Relaxed surfaces of AlP (P42/mnm)

Miller indices refer to the conventional cell with roughly a = 6.7 Å, c = 3.9 Å. A slab's termination, or an adsorbate's site, needn't be the most stable one. Unless it was free, the lattice is the bulk crystal's, which may come from another functional.

A (100) slab (8 Al and 8 P atoms), relaxed in r2SCAN+rVV10:
16
Lattice="3.8953 0 0 0 6.6266 0 0 0 24.8922" pbc="T T F"
P 0 4.636 6.976
Al 0 2.476 7.603
P 1.948 1.224 7.849
Al 1.948 5.403 8.022
Al 1.948 1.146 10.259
P 1.948 5.421 10.439
P 0 2.125 11.143
Al 0 4.503 11.356
Al 0 2.124 13.537
P 0 4.502 13.749
P 1.948 1.206 14.454
Al 1.948 5.48 14.633
Al 1.948 1.223 16.87
P 1.948 5.403 17.044
Al 0 4.15 17.289
P 0 1.991 17.916

A (301) slab (24 Al and 24 P atoms), relaxed in r2SCAN+rVV10:
48
Lattice="6.6266 0 0 0 13.434 0 0 0 23.7672" pbc="T T F"
P 4.576 5.643 6.847
P 5.364 12.36 6.847
P 2.126 1.258 7.031
P 1.187 7.975 7.031
Al 2.41 6.095 7.464
Al 0.903 12.812 7.464
Al 4.294 0.781 7.647
Al 5.646 7.498 7.647
Al 1.191 2.321 8.898
P 5.414 2.412 8.877
Al 2.122 9.038 8.898
P 4.526 9.129 8.877
Al 4.457 4.569 8.952
Al 5.483 11.286 8.952
P 2.062 4.51 9.164
P 1.251 11.227 9.164
P 5.381 5.817 10.754
P 4.559 12.534 10.754
Al 1.136 5.755 10.935
Al 2.178 12.472 10.935
P 1.268 1.203 11.03
Al 5.518 1.257 10.969
P 2.045 7.92 11.03
Al 4.422 7.974 10.969
P 4.581 2.485 12.737
P 5.359 9.201 12.737
Al 2.204 2.431 12.798
Al 5.491 4.65 12.832
Al 1.109 9.148 12.798
Al 4.449 11.367 12.832
P 1.245 4.588 13.013
P 2.068 11.304 13.013
P 4.564 5.895 14.603
P 5.375 12.612 14.603
Al 2.17 5.836 14.816
Al 1.144 12.553 14.816
P 2.101 1.276 14.89
Al 4.504 1.366 14.869
P 1.213 7.993 14.89
Al 5.436 8.083 14.869
Al 0.981 2.907 16.12
Al 2.333 9.624 16.12
Al 4.216 4.309 16.303
Al 5.724 11.026 16.303
P 5.44 2.43 16.737
P 4.5 9.147 16.737
P 2.05 4.761 16.92
P 1.263 11.478 16.92

A (201) slab (20 Al and 20 P atoms), relaxed in r2SCAN+rVV10:
40
Lattice="6.6266 0 0 0 10.2276 0 0 0 25.9079" pbc="T T F"
P 4.604 8.782 6.84
P 1.197 0.828 7.465
Al 2.452 9.151 7.527
Al 5.654 0.235 7.971
P 5.304 5.128 8.047
Al 0.82 5.381 8.688
Al 4.562 7.254 8.668
P 2.14 7.265 8.898
Al 2.121 1.518 9.504
P 4.523 1.621 9.462
Al 5.437 3.742 9.957
P 1.219 3.612 10.156
P 5.405 8.23 10.69
Al 1.159 8.158 10.872
Al 4.456 0.087 11.293
P 2.079 0.025 11.398
P 4.536 4.6 11.967
Al 2.162 4.508 12.12
Al 5.469 6.687 12.524
P 1.22 6.596 12.661
P 5.406 0.979 13.247
Al 1.158 0.888 13.384
Al 4.465 3.067 13.788
P 2.091 2.976 13.941
P 4.547 7.55 14.51
Al 2.17 7.488 14.615
Al 5.467 9.644 15.036
P 1.222 9.572 15.218
P 5.408 3.963 15.751
Al 1.19 3.833 15.951
P 2.104 5.954 16.445
Al 4.506 6.057 16.404
P 4.487 0.31 17.01
Al 2.065 0.322 17.239
Al 5.806 2.195 17.219
P 1.323 2.447 17.861
Al 0.973 7.34 17.937
P 5.43 6.747 18.443
Al 4.175 8.652 18.381
P 2.022 9.021 19.068
